Relaxed structures: Fm-3m NaBr(100) on Fm-3m LaP(100)

1 cell of NaBr(100) on 1 of LaP(100), with [01-1] along [011]; the film is strained by +2.7% and +2.7% in the plane and −0.9% along its normal. The learned potential PET-MAD placed the film on the substrate, for up to three pairs of terminations. DFT then relaxed up to 6 Å on each side of the interface, with the rest of the substrate held and the rest of the film rigid, and the same atoms of each slab alone.

The interface (7 Br, 8 La, 7 Na and 8 P atoms), relaxed in r2SCAN+rVV10:
30
Lattice="4.2778 0 0 0 4.2778 0 0 0 56" pbc="T T F"
P 4.277 0.009 7.188
La 2.141 2.151 7.239
La 0.003 0.008 10.183
P 2.133 2.144 10.15
P 0 0 13.163
La 2.139 2.139 13.163
La 0 0 16.188
P 2.139 2.139 16.188
P 0 0 19.213
La 2.139 2.139 19.213
La 0 0 22.237
P 2.139 2.139 22.237
La 2.139 2.137 25.262
P 0 4.276 25.259
P 2.138 2.136 28.247
La 4.277 4.275 28.242
Na 2.136 2.135 31.204
Br 4.274 4.274 31.375
Br 2.133 2.135 34.202
Na 4.271 4.276 34.258
Na 2.133 2.133 37.144
Br 4.272 4.272 37.144
Br 2.133 2.133 40.064
Na 4.272 4.272 40.064
Na 2.133 2.133 42.984
Br 4.272 4.272 42.984
Br 2.131 2.13 45.891
Na 0.005 4.276 45.928
Na 2.136 2.131 48.765
Br 4.273 4.267 48.883

The strained slab of Fm-3m NaBr(100) alone (7 Br and 7 Na atoms), relaxed in r2SCAN+rVV10:
14
Lattice="4.2778 0 0 0 4.2778 0 0 0 30.72" pbc="T T F"
Br 4.277 4.263 6.544
Na 2.141 2.129 6.664
Br 2.132 2.123 9.529
Na 4.27 4.262 9.492
Na 2.134 2.127 12.437
Br 4.273 4.266 12.437
Br 2.134 2.127 15.357
Na 4.273 4.266 15.357
Na 2.134 2.127 18.276
Br 4.273 4.266 18.276
Br 2.132 2.124 21.183
Na 0.006 4.27 21.22
Na 2.137 2.125 24.057
Br 4.274 4.261 24.176
